Relaxed structures from a DFT study of the aqueous cleavage of the Y-O bond of Y(OH)2(H2O)-OY(OH)2(H2O) (a cluster model of Y2O3) by HF; 3 further explicit waters

They can include metastable forms and fragments. Learned potentials proposed many of the starting structures.

The reactants' complex (1 F, 15 H, 10 O and 2 Y atoms, singlet), relaxed in B3LYP-D4 in a continuum of water:
28
pbc="F F F"
O -0.765 2.417 0.196
Y -0.968 0.478 1.264
O -0.947 -1.871 1.902
O -3.388 0.294 1.23
O 1.244 0.084 0.952
Y 2.058 0.16 -1.147
O 1.565 2.447 -0.825
O 0.464 0.117 -2.653
O 4.043 0.344 -1.834
F -0.433 -2.985 -0.334
O 1.877 -2.198 -0.997
O -1.381 -0.574 -0.879
O -1.11 1.112 3.28
H -0.985 3.24 0.652
H -0.755 -2.42 1.08
H -3.853 0.254 0.379
H -3.921 0.873 1.797
H 1.575 3.011 -1.612
H 0.269 0.89 -3.2
H 1.627 -0.586 1.535
H 4.986 0.431 -2.002
H 0.61 2.514 -0.422
H 0.963 -2.558 -0.741
H 2.189 -2.734 -1.741
H -1.125 -1.527 -0.774
H -0.775 -0.247 -1.613
H -1.312 1.271 4.207
H -1.75 -2.24 2.299

The products' complex (1 F, 15 H, 10 O and 2 Y atoms, singlet), relaxed in B3LYP-D4 in a continuum of water:
28
pbc="F F F"
O -2.657 1.123 -0.062
Y -1.241 0.638 1.577
O 0.813 -0.52 1.923
O -2.169 1.075 3.449
O 0.082 2.263 0.877
Y 0.414 -0.718 -1.868
O -1.351 0.801 -2.21
O -1.199 -2.129 -1.335
O 1.69 -1.602 -0.262
F 1.212 -1.229 -3.734
O 1.421 1.276 -1.101
O 3.727 0.098 -0.046
O -1.826 -1.604 1.082
H -3.515 0.678 -0.104
H 1.175 -0.988 1.09
H 1.792 -2.562 -0.19
H -2.258 1.899 3.946
H -1.108 1.681 -2.533
H -1.993 -2.174 -1.885
H -0.303 3.121 0.65
H -1.431 -2.29 1.64
H -1.928 0.952 -1.355
H 0.908 1.714 -0.33
H 2.315 1.067 -0.746
H 3.079 -0.66 -0.126
H 4.411 -0.076 -0.71
H -1.601 -1.861 0.105
H 1.542 0.024 2.256

An intermediate (1 F, 15 H, 10 O and 2 Y atoms, singlet), relaxed in B3LYP-D4 in a continuum of water:
28
pbc="F F F"
O 0.041 -0.017 -1.671
Y -1.539 0.223 0.143
O -3.16 0.874 1.342
O -1.713 -1.98 0.267
O 0.178 0.168 1.627
Y 1.977 -1.103 1.124
O 0.314 -2.79 1.626
O 1.829 -1.801 -0.96
O 3.051 0.767 0.599
F 3.352 -2.055 2.421
O 1.651 2.17 -1.072
O -0.852 2.544 -0.211
O -2.946 0.522 -1.812
H 0.615 0.782 -1.695
H -3.917 1.324 1.729
H -0.533 -2.543 1.097
H -2.546 -2.396 0.529
H 0.537 -3.698 1.372
H 0.694 -0.768 -1.476
H 2.204 2.799 -1.559
H 4.002 0.786 0.424
H 0.389 1.029 2.015
H 2.263 1.665 -0.427
H 1.561 -2.714 -1.135
H 0.107 2.568 -0.477
H -0.939 3.137 0.55
H -3.908 0.427 -1.727
H -2.71 0.08 -2.643

An intermediate (1 F, 15 H, 10 O and 2 Y atoms, singlet), relaxed in B3LYP-D4 in a continuum of water:
28
pbc="F F F"
O 3.142 1.659 2.351
Y 1.754 0.728 1.023
O 2.797 -0.389 -0.55
O 1.239 2.391 -0.599
O -0.659 1.003 0.934
Y -1.393 -0.394 -1.212
O -0.793 1.615 -1.931
O 0.759 -1.158 -1.945
O -2.275 -1.346 -2.929
F -3.317 -0.191 -0.231
O -0.863 -2.033 0.439
O -2.711 0.059 2.333
O 1.005 -1.141 1.938
H 3.525 1.383 3.193
H 1.599 -0.873 -1.432
H -1.809 -1.578 -3.743
H 0.444 2.121 -1.205
H 1.965 2.649 -1.187
H 0.832 -2.117 -2.059
H -2.584 -0.817 2.729
H -3.086 -0.113 1.432
H -0.732 1.769 -2.884
H -1.606 -2.277 1.011
H -0.108 -1.722 1.071
H -1.294 0.646 1.62
H -0.947 1.915 0.768
H 1.647 -1.829 2.165
H 3.468 0.04 -1.1
